Relaxed point defects in ZnIn2SnO6 (R3)

Each is one defect in a periodic cell, named by the atoms that it adds and removes. Nearby atoms may have rearranged, and its site needn't be the most stable one. Unless it was free, the lattice is the bulk crystal's, which may come from another functional.

Mg in place of one Sn atom (In12MgO36Sn5Zn6, charge -1, atomic moments summing to 0.9 μB), relaxed in r2SCAN:
60
Lattice="-2.6992 7.7919 -4.7756 -5.3984 6.2335 4.7756 5.3984 6.2335 4.7756" pbc="T T T"
Zn -2.705 7.804 -4.752
O -3.449 9.255 -3.111
Sn -2.699 10.914 -2.19
In -2.697 7.793 -1.597
O -1.594 6.177 -0.787
O 0.753 7.64 -0.777
O -1.865 9.562 -0.776
O 1.106 10.828 -0.751
O -4.306 10.901 -0.793
O -1.939 12.295 -0.762
Zn -2.694 14.002 0.009
Zn -2.724 4.695 0.054
Zn -0.026 9.32 0.071
Zn -5.352 9.368 0.068
In 2.702 10.908 0.845
In -0.028 6.258 0.856
In -2.727 10.87 0.86
O 1.804 3.281 1.648
O -1.044 4.576 1.632
O -3.406 6.102 1.578
O -0.887 8.024 1.588
O -3.824 9.252 1.584
O -0.75 10.828 1.635
O 1.797 12.658 1.639
O -6.444 13.944 1.643
O -1.067 13.93 1.641
O 1.949 6.141 1.66
O 1.639 9.272 1.66
O -6.152 10.821 1.659
O -3.591 12.644 1.661
O -3.451 15.505 1.653
Mg -2.719 7.8 2.493
Sn 2.691 7.804 2.596
Sn -5.399 12.467 2.585
Sn -0.006 12.459 2.586
Sn -2.693 17.143 2.591
In -2.698 4.772 3.146
In 2.7 4.658 3.168
In -5.333 9.319 3.161
In -0.087 9.305 3.164
In -2.698 14.037 3.17
O 3.525 6.44 4.015
O -1.776 6.48 3.973
O -4.31 7.668 3.981
O 1.109 7.744 4.009
O -2.024 9.247 3.976
O 3.464 9.208 4.011
O -4.565 11.131 4.014
O 0.817 11.085 3.979
O -1.585 12.429 4.021
O 0.738 13.867 3.984
O -1.829 15.795 4.01
O -1.956 18.551 4.009
Zn -2.7 10.923 4.793
In -2.696 7.792 5.484
In 2.696 7.799 5.62
In 0.039 12.48 5.638
O 1.803 9.525 6.435
O -0.922 14.199 6.427
O -1.051 10.83 6.45

Mg in place of one Sn atom (In12MgO36Sn5Zn6, charge +1, atomic moments summing to 0.9 μB), loosely relaxed in r2SCAN:
60
Lattice="-2.6992 7.7919 -4.7756 -5.3984 6.2335 4.7756 5.3984 6.2335 4.7756" pbc="T T T"
Zn -2.709 7.816 -4.714
O -3.43 9.244 -3.071
Sn -2.645 10.875 -2.152
In -2.676 7.775 -1.548
O -1.592 6.01 -0.905
O 1.175 10.932 -0.759
O 0.68 7.623 -0.682
O -1.8 9.524 -0.713
O -4.238 10.87 -0.748
O -1.909 12.282 -0.736
Zn 0.084 9.458 -0.078
Zn -2.678 14.01 0.031
Zn -5.349 9.397 0.096
In 0.002 6.102 0.784
In -2.693 10.87 0.896
In 2.701 10.923 0.852
O -2.099 7.179 1.08
O -3.147 6.229 1.471
O -1.027 4.522 1.65
O -6.149 10.808 1.637
O 1.805 12.667 1.646
O -1.075 13.967 1.635
O 1.847 3.3 1.674
O 1.918 6.152 1.65
O 1.535 9.25 1.662
O -3.82 9.287 1.665
O -0.711 10.761 1.684
O -3.554 12.687 1.661
O -6.424 13.95 1.691
O -3.431 15.549 1.713
Sn -5.354 12.457 2.527
Sn 2.664 7.802 2.588
Sn -0.01 12.504 2.552
Sn -2.639 17.207 2.596
Mg -2.818 7.961 2.796
In 2.716 4.703 3.163
In -5.368 9.315 3.188
In -2.709 14.075 3.202
In -2.58 4.745 3.257
In 0.014 9.456 3.334
O -1.767 6.527 3.966
O 3.512 6.471 4.016
O 1.082 7.773 3.999
O 3.448 9.186 3.994
O -1.917 9.257 4.012
O -4.523 11.122 3.97
O 0.88 11.214 4.043
O -1.589 12.444 3.982
O 0.741 13.907 3.996
O -1.825 15.83 4.029
O -1.875 18.608 3.982
O -4.324 7.711 4.059
Zn 2.709 10.807 4.799
Zn -2.67 10.921 4.786
In -2.666 7.792 5.563
In 2.726 7.807 5.644
In -0.011 12.563 5.571
O 1.857 9.624 6.415
O -0.99 10.904 6.435
O -0.939 14.222 6.431

Co in place of one Sn atom (CoIn12O36Sn5Zn6, charge -1), loosely relaxed in r2SCAN:
60
Lattice="-2.6992 7.7919 -4.7756 -5.3984 6.2335 4.7756 5.3984 6.2335 4.7756" pbc="T T T"
O -3.424 9.255 -3.141
Sn -2.701 10.916 -2.186
In -2.694 7.789 -1.595
O -1.602 6.163 -0.792
O 0.732 7.642 -0.762
O -1.859 9.564 -0.788
O -4.303 10.874 -0.777
O 1.112 10.854 -0.779
O -1.954 12.298 -0.758
Zn -5.385 9.35 0.029
Zn -0.021 9.354 0.045
Zn -8.077 14.024 0.002
Zn -2.701 14.018 0.004
In 2.704 10.898 0.835
In -0.086 6.292 0.886
In -2.723 10.816 0.881
O 1.802 3.294 1.641
O -1.063 4.563 1.629
O 1.612 9.254 1.64
O -6.116 10.795 1.632
O -0.735 10.825 1.631
O -3.594 12.629 1.65
O -6.445 13.925 1.64
O -3.443 15.491 1.637
O 1.915 6.15 1.663
O -3.363 6.255 1.686
O -1.038 7.986 1.684
O -3.701 9.137 1.682
O 1.803 12.637 1.655
O -1.052 13.937 1.651
Sn 2.694 7.801 2.58
Sn -5.399 12.451 2.594
Sn -0.003 12.454 2.597
Sn -2.694 17.145 2.574
Co -2.702 7.792 2.69
In -2.697 4.771 3.144
In -5.31 9.3 3.146
In 2.693 4.674 3.16
In -0.093 9.299 3.153
In -2.705 14.02 3.171
O -1.826 6.522 3.936
O -4.232 7.669 3.934
O -2.043 9.186 3.939
O 3.548 6.439 3.997
O 1.118 7.749 4.013
O 3.488 9.185 3.985
O -4.58 11.125 4.018
O 0.827 11.088 4.007
O -1.584 12.417 4.019
O 0.745 13.874 3.986
O -1.858 15.791 3.993
O -1.947 18.535 4.001
Zn -2.716 10.918 4.787
Zn 2.701 10.895 4.786
In -2.701 7.79 5.53
In 2.708 7.799 5.609
In 0.092 12.497 5.657
O 1.806 9.557 6.41
O -1.049 10.832 6.412
O -0.921 14.21 6.396

Co in place of one Sn atom (CoIn12O36Sn5Zn6, charge +1, atomic moments summing to 1.9 μB), loosely relaxed in r2SCAN:
60
Lattice="-2.6992 7.7919 -4.7756 -5.3984 6.2335 4.7756 5.3984 6.2335 4.7756" pbc="T T T"
Zn -2.685 7.783 -4.758
O -3.41 9.263 -3.154
Sn -2.697 10.916 -2.187
In -2.697 7.792 -1.596
O -1.613 6.156 -0.764
O 0.709 7.637 -0.754
O -1.846 9.558 -0.763
O 1.123 10.889 -0.8
O -1.967 12.31 -0.764
O -4.285 10.83 -0.748
Zn 0.03 9.409 -0.029
Zn -2.685 14.036 0.026
In 2.7 10.905 0.826
In -0.064 6.256 0.851
In -2.697 10.852 0.868
O 1.801 3.307 1.637
O -1.088 4.579 1.646
O 1.912 6.15 1.64
O 1.582 9.247 1.62
O -6.105 10.778 1.617
O -0.724 10.792 1.645
O -3.608 12.634 1.636
O -6.461 13.912 1.638
O -1.052 13.942 1.648
O -3.434 15.485 1.628
O 1.807 12.641 1.652
O -3.385 6.359 1.796
O -1.114 7.918 1.772
O -3.592 9.091 1.779
Sn 2.69 7.799 2.555
Sn -5.409 12.441 2.585
Sn -0.001 12.463 2.582
Sn -2.694 17.155 2.552
Co -2.679 7.782 2.696
In -5.353 9.303 3.145
In -2.675 4.709 3.186
In 2.689 4.696 3.16
In -0.051 9.334 3.178
In -2.717 14.01 3.167
O -4.194 7.703 3.944
O -1.871 6.522 3.959
O 3.563 6.457 3.977
O 1.111 7.748 3.992
O -2.026 9.136 3.954
O 3.476 9.169 3.969
O -4.574 11.099 3.991
O 0.845 11.116 4.027
O -1.589 12.401 3.994
O 0.75 13.88 4.006
O -1.891 15.799 3.978
O -1.937 18.556 3.977
Zn 2.719 10.84 4.736
Zn -0.061 15.579 4.738
Zn -2.724 10.919 4.798
In -2.703 7.787 5.614
In 2.711 7.795 5.6
In 0.043 12.499 5.621
O 1.819 9.588 6.398
O -1.058 10.831 6.379
O -0.904 14.229 6.385

Co in place of one Sn atom (CoIn12O36Sn5Zn6, charge +3, atomic moments summing to 3.7 μB), loosely relaxed in r2SCAN:
60
Lattice="-2.6992 7.7919 -4.7756 -5.3984 6.2335 4.7756 5.3984 6.2335 4.7756" pbc="T T T"
Zn -2.691 7.775 -4.734
O -3.405 9.256 -3.161
Sn -2.698 10.91 -2.204
In -2.692 7.79 -1.593
O 0.699 7.633 -0.751
O -1.832 9.559 -0.756
O 1.129 10.896 -0.809
O -1.983 12.32 -0.778
O -1.61 6.15 -0.747
O -4.282 10.806 -0.741
Zn 0.054 9.418 -0.041
Zn -2.693 14.037 0.05
In -0.038 6.231 0.839
In -2.682 10.88 0.847
In 2.694 10.905 0.829
O 1.804 3.317 1.625
O -1.099 4.586 1.65
O 1.925 6.144 1.633
O 1.57 9.243 1.62
O -6.099 10.765 1.615
O -0.726 10.778 1.648
O -3.608 12.644 1.616
O 1.808 12.649 1.649
O -6.471 13.908 1.633
O -1.061 13.943 1.645
O -3.433 15.476 1.617
O -3.386 6.38 1.816
O -1.131 7.895 1.818
O -3.564 9.087 1.812
Sn 2.692 7.798 2.537
Sn -2.695 17.153 2.538
Sn -5.412 12.442 2.569
Sn -0.003 12.471 2.565
Co -2.69 7.782 2.688
In -2.673 4.683 3.204
In 2.692 4.702 3.169
In -5.374 9.307 3.174
In -0.026 9.364 3.199
In -2.722 14.012 3.172
O -4.192 7.709 3.949
O -1.886 6.524 3.951
O 3.568 6.469 3.968
O 1.097 7.734 3.982
O -2.011 9.118 3.953
O 3.456 9.165 3.965
O -4.545 11.099 3.97
O 0.862 11.147 4.029
O -1.592 12.393 3.988
O 0.747 13.896 4.027
O -1.9 15.807 3.973
O -1.943 18.565 3.966
Zn 2.725 10.832 4.743
Zn -0.089 15.583 4.736
Zn -2.713 10.909 4.824
In -2.707 7.781 5.628
In 2.709 7.791 5.604
In 0.015 12.49 5.611
O 1.821 9.6 6.385
O -1.068 10.823 6.359
O -0.877 14.24 6.383

Co in place of one Sn atom (CoIn12O36Sn5Zn6, charge -3, atomic moments summing to 2.2 μB), loosely relaxed in r2SCAN:
60
Lattice="-2.6992 7.7919 -4.7756 -5.3984 6.2335 4.7756 5.3984 6.2335 4.7756" pbc="T T T"
Zn -2.686 7.798 -4.754
O -3.438 9.246 -3.123
Sn -2.699 10.909 -2.19
In -2.694 7.788 -1.599
O -1.597 6.17 -0.79
O 0.742 7.642 -0.773
O -1.862 9.557 -0.775
O 1.113 10.845 -0.755
O -4.301 10.883 -0.802
O -1.937 12.289 -0.759
Zn -2.686 13.995 0.037
Zn -0.015 9.343 0.06
Zn -5.369 9.364 0.056
In -0.041 6.267 0.872
In -2.731 10.857 0.865
In 2.703 10.906 0.853
O -1.042 4.566 1.625
O -3.407 6.066 1.57
O -0.899 8.007 1.619
O -3.833 9.255 1.584
O 1.63 9.262 1.646
O -0.75 10.82 1.618
O 1.797 12.653 1.646
O -6.442 13.945 1.645
O -1.063 13.926 1.641
O 1.807 3.277 1.655
O 1.953 6.137 1.655
O -6.143 10.818 1.65
O -3.577 12.635 1.679
O -3.45 15.496 1.658
Co -2.716 7.78 2.508
Sn 2.698 7.808 2.585
Sn -0.007 12.445 2.59
Sn -5.399 12.465 2.584
Sn -2.692 17.14 2.584
In 2.701 4.662 3.17
In -2.691 4.776 3.151
In -5.316 9.309 3.164
In -0.102 9.291 3.162
In -2.704 14.042 3.178
O -1.775 6.434 4.022
O 3.533 6.438 4.012
O -4.301 7.665 3.97
O 1.117 7.736 4.01
O 3.47 9.199 4.001
O -1.998 9.281 4.028
O -4.571 11.133 4.016
O 0.81 11.08 3.974
O -1.588 12.439 4.015
O 0.741 13.87 3.982
O -1.841 15.796 4.014
O -1.949 18.537 4.011
Zn -2.707 10.94 4.808
Zn 2.664 10.91 4.813
In -2.689 7.794 5.463
In 2.704 7.794 5.618
In 0.047 12.482 5.641
O 1.807 9.519 6.429
O -0.918 14.207 6.403
O -1.046 10.842 6.458

Co in place of one Sn atom (CoIn12O36Sn5Zn6, charge -2, atomic moments summing to 2.9 μB), loosely relaxed in r2SCAN:
60
Lattice="-2.6992 7.7919 -4.7756 -5.3984 6.2335 4.7756 5.3984 6.2335 4.7756" pbc="T T T"
Zn -2.698 7.797 -4.761
O -3.455 9.249 -3.107
Sn -2.701 10.909 -2.188
In -2.69 7.789 -1.595
O -1.594 6.17 -0.793
O 0.758 7.633 -0.777
O -1.867 9.562 -0.784
O 1.112 10.834 -0.754
O -4.307 10.895 -0.798
O -1.936 12.289 -0.757
Zn -2.692 14 0.016
Zn -0.025 9.32 0.058
Zn -5.359 9.364 0.055
In 2.704 10.902 0.845
In -0.043 6.268 0.867
In -2.724 10.852 0.862
O -1.042 4.566 1.629
O -3.406 6.102 1.583
O -0.891 8.017 1.59
O -3.82 9.248 1.587
O -0.744 10.836 1.625
O 1.797 12.648 1.647
O -1.059 13.93 1.647
O 1.804 3.276 1.657
O 1.947 6.141 1.662
O 1.643 9.265 1.66
O -6.148 10.817 1.66
O -3.58 12.629 1.674
O -6.439 13.942 1.652
O -3.45 15.503 1.658
Co -2.71 7.789 2.487
Sn 2.695 7.8 2.6
Sn -5.394 12.463 2.588
Sn -0.005 12.452 2.595
Sn -2.692 17.142 2.592
In -2.698 4.785 3.146
In 2.7 4.654 3.167
In -5.311 9.304 3.163
In -0.107 9.29 3.151
In -2.698 14.033 3.17
O -1.777 6.449 4.001
O 3.52 6.428 4.018
O -4.319 7.669 3.992
O 1.114 7.743 4.014
O 3.474 9.197 4.008
O -2.005 9.269 4.002
O -4.572 11.131 4.022
O 0.811 11.079 3.977
O -1.579 12.441 4.028
O 0.745 13.866 3.981
O -1.838 15.788 4.011
O -1.951 18.534 4.014
Zn -2.7 10.931 4.794
Zn 2.672 10.917 4.81
In -2.695 7.794 5.452
In 2.7 7.797 5.616
In 0.054 12.482 5.644
O 1.803 9.521 6.434
O -0.926 14.197 6.42
O -1.046 10.836 6.458

Co in place of one Sn atom (CoIn12O36Sn5Zn6, atomic moments summing to 1 μB), loosely relaxed in r2SCAN:
60
Lattice="-2.6992 7.7919 -4.7756 -5.3984 6.2335 4.7756 5.3984 6.2335 4.7756" pbc="T T T"
O -3.416 9.255 -3.146
Sn -2.698 10.913 -2.185
In -2.694 7.788 -1.594
O -1.609 6.156 -0.779
O 0.717 7.64 -0.753
O -1.849 9.558 -0.777
O -4.296 10.848 -0.762
O 1.119 10.875 -0.791
O -1.96 12.303 -0.762
Zn 0.01 9.39 0.002
Zn -8.078 14.018 0.007
Zn -2.688 14.028 0.013
In 2.703 10.902 0.829
In -0.084 6.276 0.877
In -2.71 10.828 0.874
O 1.803 3.299 1.64
O -1.078 4.563 1.637
O 1.594 9.25 1.627
O -6.108 10.784 1.622
O -0.727 10.809 1.636
O -3.601 12.628 1.644
O -6.451 13.916 1.641
O -1.051 13.941 1.649
O -3.437 15.49 1.632
O 1.911 6.152 1.652
O -1.091 7.943 1.746
O -3.642 9.113 1.738
O 1.806 12.637 1.656
O -3.376 6.322 1.755
Sn 2.692 7.801 2.564
Sn -5.403 12.444 2.592
Sn -0.003 12.459 2.589
Sn -2.693 17.153 2.562
Co -2.701 7.788 2.69
In -5.328 9.304 3.145
In -2.684 4.742 3.161
In 2.691 4.687 3.158
In -0.072 9.319 3.162
In -2.714 14.012 3.167
O -1.846 6.525 3.944
O -4.213 7.689 3.942
O -2.034 9.161 3.944
O 3.557 6.449 3.984
O 1.117 7.753 4.002
O 3.484 9.176 3.974
O -4.58 11.115 4.01
O 0.837 11.104 4.021
O -1.586 12.409 4.007
O 0.747 13.876 3.996
O -1.879 15.793 3.982
O -1.939 18.543 3.99
Zn -2.722 10.92 4.792
Zn 2.712 10.858 4.751
Zn -0.035 15.58 4.76
In -2.701 7.787 5.577
In 2.712 7.797 5.604
In 0.074 12.501 5.646
O 1.814 9.576 6.401
O -1.051 10.833 6.396
O -0.913 14.224 6.385

Co in place of one Sn atom (CoIn12O36Sn5Zn6, charge +2, atomic moments summing to 2.8 μB), loosely relaxed in r2SCAN:
60
Lattice="-2.6992 7.7919 -4.7756 -5.3984 6.2335 4.7756 5.3984 6.2335 4.7756" pbc="T T T"
Zn -2.689 7.779 -4.754
O -3.406 9.264 -3.155
Sn -2.693 10.912 -2.19
In -2.694 7.79 -1.6
O 1.128 10.896 -0.805
O -1.971 12.316 -0.773
O -1.609 6.158 -0.748
O 0.705 7.631 -0.75
O -1.838 9.549 -0.749
O -4.279 10.816 -0.741
Zn 0.051 9.417 -0.046
Zn -2.686 14.04 0.031
In -0.039 6.229 0.837
In -2.681 10.884 0.844
In 2.698 10.906 0.825
O 1.802 3.309 1.635
O 1.924 6.148 1.631
O 1.574 9.246 1.621
O -6.104 10.771 1.62
O -3.612 12.64 1.623
O -6.466 13.909 1.633
O -1.055 13.943 1.645
O -3.434 15.481 1.618
O -1.094 4.587 1.656
O -0.729 10.781 1.653
O 1.806 12.644 1.652
O -3.39 6.373 1.812
O -1.137 7.894 1.817
O -3.571 9.088 1.804
Sn 2.69 7.799 2.547
Sn -2.693 17.153 2.545
Sn -5.412 12.441 2.576
Sn -0.001 12.469 2.575
Co -2.697 7.781 2.686
In -2.673 4.684 3.204
In 2.691 4.7 3.162
In -5.377 9.308 3.167
In -0.027 9.362 3.2
In -2.72 14.011 3.165
O -4.193 7.713 3.946
O -1.888 6.524 3.952
O 3.564 6.464 3.973
O 1.1 7.744 3.98
O -2.014 9.121 3.951
O 3.459 9.168 3.969
O -4.556 11.094 3.976
O 0.855 11.136 4.033
O -1.59 12.398 3.986
O 0.755 13.884 4.024
O -1.902 15.8 3.975
O -1.938 18.561 3.97
Zn 2.722 10.837 4.739
Zn -0.082 15.581 4.722
Zn -2.714 10.913 4.803
In -2.706 7.785 5.625
In 2.71 7.793 5.6
In 0.011 12.493 5.608
O 1.822 9.594 6.394
O -1.063 10.821 6.366
O -0.886 14.236 6.39

Fe in place of one Sn atom (FeIn12O36Sn5Zn6, charge -2, atomic moments summing to 3.9 μB), loosely relaxed in r2SCAN:
60
Lattice="-2.6992 7.7919 -4.7756 -5.3984 6.2335 4.7756 5.3984 6.2335 4.7756" pbc="T T T"
Zn -2.692 7.801 -4.758
O -3.451 9.249 -3.117
Sn -2.701 10.908 -2.194
In -2.691 7.792 -1.603
O -1.597 6.17 -0.791
O 0.751 7.633 -0.779
O -1.865 9.563 -0.779
O 1.11 10.837 -0.756
O -4.3 10.88 -0.795
O -1.945 12.296 -0.763
Zn -2.705 14.004 0.015
Zn -0.021 9.321 0.058
Zn -5.366 9.357 0.05
In 2.701 10.901 0.847
In -0.034 6.264 0.861
In -2.721 10.868 0.857
O -1.049 4.573 1.628
O -3.411 6.104 1.606
O -0.904 8.013 1.601
O -3.795 9.247 1.601
O -6.143 10.814 1.649
O -0.745 10.826 1.629
O 1.799 12.651 1.643
O -6.444 13.943 1.648
O -1.057 13.924 1.644
O 1.803 3.287 1.657
O 1.951 6.143 1.655
O 1.636 9.262 1.654
O -3.583 12.636 1.666
O -3.443 15.494 1.651
Fe -2.719 7.783 2.495
Sn 2.698 7.803 2.59
Sn -5.398 12.465 2.579
Sn 0 12.45 2.593
Sn -2.696 17.135 2.587
In 2.699 4.66 3.171
In -2.697 4.756 3.158
In -5.324 9.314 3.163
In -0.093 9.298 3.163
In -2.7 14.035 3.168
O -1.807 6.446 4.01
O 3.529 6.436 4.013
O -4.307 7.689 4.001
O 1.111 7.736 4.007
O 3.468 9.196 4.004
O -1.983 9.266 4.033
O -4.569 11.131 4.01
O 0.822 11.083 3.981
O -1.582 12.437 4.018
O 0.748 13.866 3.985
O -1.842 15.791 4.01
O -1.956 18.534 4.01
Zn -2.7 10.932 4.8
Zn 2.678 10.911 4.813
In -2.692 7.8 5.481
In 2.697 7.794 5.616
In 0.047 12.472 5.637
O 1.802 9.522 6.429
O -0.911 14.204 6.413
O -1.049 10.834 6.456

Fe in place of one Sn atom (FeIn12O36Sn5Zn6, atomic moments summing to 3.9 μB), loosely relaxed in r2SCAN:
60
Lattice="-2.6992 7.7919 -4.7756 -5.3984 6.2335 4.7756 5.3984 6.2335 4.7756" pbc="T T T"
Zn -2.688 7.798 -4.763
O -3.421 9.255 -3.15
Sn -2.688 10.91 -2.2
In -2.701 7.788 -1.596
O -1.611 6.162 -0.763
O -1.844 9.554 -0.781
O -4.279 10.851 -0.787
O 1.134 10.879 -0.784
O -1.933 12.288 -0.77
O 0.721 7.644 -0.743
Zn -5.377 9.353 0.032
Zn 0.014 9.4 -0.023
Zn -2.678 14.004 0.031
In 2.701 10.905 0.83
In -0.063 6.26 0.862
In -2.713 10.863 0.853
O 1.818 3.285 1.62
O -1.074 4.575 1.639
O -3.767 9.215 1.637
O 1.594 9.243 1.63
O -6.145 10.811 1.643
O -0.731 10.793 1.635
O 1.797 12.64 1.649
O -1.061 13.938 1.643
O 1.917 6.146 1.652
O -3.38 6.342 1.741
O -1.092 7.915 1.747
O -3.585 12.621 1.696
O -6.465 13.922 1.658
O -3.429 15.512 1.66
Fe -2.733 7.815 2.612
Sn 2.69 7.793 2.574
Sn -5.405 12.454 2.594
Sn -0.008 12.455 2.577
Sn -2.671 17.161 2.572
In 2.706 4.68 3.149
In -5.352 9.321 3.142
In -2.662 4.743 3.197
In -0.058 9.32 3.162
In -2.704 14.027 3.185
O -4.227 7.696 3.94
O -2.049 9.15 3.895
O 3.547 6.444 3.993
O 1.11 7.751 4.005
O 3.477 9.171 3.98
O -4.586 11.112 4.019
O 0.837 11.101 4.017
O -1.59 12.395 4.002
O 0.74 13.858 3.99
O -1.844 15.801 3.996
O -1.937 18.562 3.983
O -1.809 6.426 4.084
Zn 2.719 10.852 4.744
Zn -2.729 10.906 4.785
In -2.681 7.756 5.566
In 2.705 7.8 5.612
In 0.042 12.49 5.619
O 1.828 9.597 6.401
O -1.047 10.824 6.386
O -0.918 14.204 6.402

Fe in place of one Sn atom (FeIn12O36Sn5Zn6, charge +2, atomic moments summing to 3.8 μB), relaxed in r2SCAN:
60
Lattice="-2.6992 7.7919 -4.7756 -5.3984 6.2335 4.7756 5.3984 6.2335 4.7756" pbc="T T T"
Zn -2.69 7.776 -4.743
O -3.413 9.254 -3.147
Sn -2.704 10.913 -2.2
In -2.696 7.789 -1.586
O -1.606 6.153 -0.762
O 0.704 7.637 -0.755
O -1.84 9.567 -0.767
O 1.123 10.89 -0.807
O -1.977 12.319 -0.774
O -4.29 10.822 -0.744
Zn 0.04 9.411 -0.043
Zn -2.691 14.038 0.034
In 2.699 10.903 0.826
In -0.058 6.248 0.85
In -2.692 10.861 0.855
O 1.8 3.314 1.628
O -1.095 4.58 1.649
O 1.919 6.147 1.635
O 1.583 9.242 1.618
O -6.101 10.769 1.616
O -0.726 10.786 1.643
O -3.605 12.635 1.628
O 1.811 12.644 1.65
O -6.465 13.912 1.64
O -1.06 13.94 1.643
O -3.433 15.482 1.622
O -3.385 6.372 1.796
O -1.123 7.897 1.801
O -3.571 9.096 1.799
Sn 2.698 7.797 2.544
Sn -2.693 17.156 2.548
Sn -5.41 12.44 2.578
Sn -0.003 12.465 2.567
Fe -2.689 7.782 2.698
In -2.682 4.702 3.184
In 2.691 4.701 3.164
In -5.359 9.309 3.156
In -0.034 9.347 3.177
In -2.719 14.009 3.169
O -1.879 6.522 3.967
O 3.564 6.462 3.972
O -4.202 7.704 3.961
O 1.106 7.744 3.989
O -2.012 9.135 3.966
O 3.47 9.165 3.967
O -4.559 11.104 3.988
O 0.853 11.132 4.024
O -1.59 12.396 3.993
O 0.74 13.883 4.011
O -1.897 15.799 3.974
O -1.939 18.554 3.979
Zn 2.725 10.838 4.733
Zn -0.077 15.578 4.726
Zn -2.714 10.918 4.811
In -2.707 7.783 5.635
In 2.71 7.792 5.603
In 0.041 12.495 5.622
O 1.817 9.592 6.391
O -1.06 10.831 6.373
O -0.885 14.237 6.381

Fe in place of one Sn atom (FeIn12O36Sn5Zn6, charge +4, atomic moments summing to 3.8 μB), loosely relaxed in r2SCAN:
60
Lattice="-2.6992 7.7919 -4.7756 -5.3984 6.2335 4.7756 5.3984 6.2335 4.7756" pbc="T T T"
Zn -2.692 7.766 -4.72
O -3.406 9.244 -3.156
Sn -2.703 10.911 -2.208
In -2.695 7.787 -1.575
O -1.608 6.142 -0.757
O -1.828 9.574 -0.77
O 1.127 10.883 -0.812
O -1.987 12.331 -0.774
O 0.69 7.648 -0.75
O -4.287 10.807 -0.742
Zn 0.039 9.419 -0.017
Zn -2.692 14.034 0.07
In 2.701 10.9 0.828
In -0.059 6.243 0.852
In -2.69 10.865 0.856
O 1.803 3.322 1.625
O -1.103 4.577 1.646
O 1.922 6.139 1.63
O 1.567 9.238 1.609
O -6.095 10.76 1.61
O -0.718 10.776 1.633
O -3.602 12.644 1.627
O 1.817 12.651 1.639
O -6.472 13.909 1.636
O -1.067 13.942 1.638
O -3.432 15.474 1.611
O -3.385 6.379 1.8
O -1.127 7.892 1.808
O -3.561 9.091 1.809
Sn 2.703 7.796 2.529
Sn -2.696 17.161 2.531
Sn -5.415 12.435 2.568
Sn 0.001 12.468 2.554
Fe -2.688 7.777 2.695
In -2.677 4.693 3.194
In 2.694 4.7 3.172
In -5.363 9.309 3.167
In -0.033 9.351 3.188
In -2.718 14.009 3.179
O -1.873 6.529 3.964
O 3.576 6.467 3.967
O -4.2 7.694 3.961
O 1.105 7.727 3.98
O -2.021 9.14 3.97
O 3.455 9.168 3.958
O -4.552 11.11 3.984
O 0.868 11.141 4.016
O -1.588 12.385 3.985
O 0.731 13.892 4.005
O -1.892 15.812 3.961
O -1.943 18.561 3.973
Zn -0.082 15.578 4.744
Zn 2.726 10.837 4.753
Zn -2.717 10.925 4.839
In -2.716 7.784 5.645
In 2.71 7.791 5.603
In 0.036 12.494 5.615
O 1.819 9.603 6.373
O -1.067 10.833 6.365
O -0.878 14.245 6.37

Fe in place of one Sn atom (FeIn12O36Sn5Zn6, charge -4, atomic moments summing to 3.9 μB), loosely relaxed in r2SCAN:
60
Lattice="-2.6992 7.7919 -4.7756 -5.3984 6.2335 4.7756 5.3984 6.2335 4.7756" pbc="T T T"
Zn -2.688 7.802 -4.751
O -3.434 9.245 -3.122
Sn -2.694 10.909 -2.192
In -2.695 7.789 -1.588
O -1.597 6.164 -0.793
O 0.745 7.639 -0.768
O -1.864 9.559 -0.777
O 1.109 10.831 -0.753
O -4.306 10.886 -0.802
O -1.94 12.285 -0.751
Zn -2.686 13.994 0.044
Zn -0.025 9.331 0.067
Zn -5.362 9.362 0.054
In -0.041 6.261 0.865
In -2.737 10.849 0.87
In 2.702 10.903 0.853
O -1.042 4.564 1.624
O -3.406 6.072 1.568
O -0.907 8.011 1.599
O -3.842 9.238 1.564
O -0.75 10.811 1.622
O 1.802 12.666 1.634
O -1.074 13.931 1.633
O -6.442 13.953 1.646
O 1.814 3.279 1.655
O 1.944 6.127 1.656
O 1.622 9.26 1.651
O -6.14 10.816 1.653
O -3.572 12.637 1.678
O -3.45 15.494 1.66
Fe -2.682 7.787 2.491
Sn 2.69 7.799 2.588
Sn -0.01 12.45 2.575
Sn -5.396 12.469 2.579
Sn -2.691 17.146 2.583
In -2.696 4.778 3.148
In 2.702 4.658 3.182
In -5.319 9.31 3.161
In -0.1 9.292 3.171
In -2.699 14.039 3.188
O -1.771 6.424 4.028
O 3.532 6.438 4.017
O -4.302 7.671 3.973
O 1.107 7.733 4.014
O 3.469 9.204 4.003
O -1.999 9.29 4.022
O -4.57 11.132 4.019
O 0.815 11.081 3.968
O -1.583 12.436 4.026
O 0.735 13.87 3.972
O -1.833 15.797 4.014
O -1.951 18.541 4.014
Zn -2.704 10.942 4.82
Zn 2.666 10.915 4.816
In -2.685 7.797 5.453
In 2.706 7.797 5.621
In 0.053 12.489 5.639
O 1.81 9.526 6.428
O -0.925 14.21 6.411
O -1.05 10.846 6.455
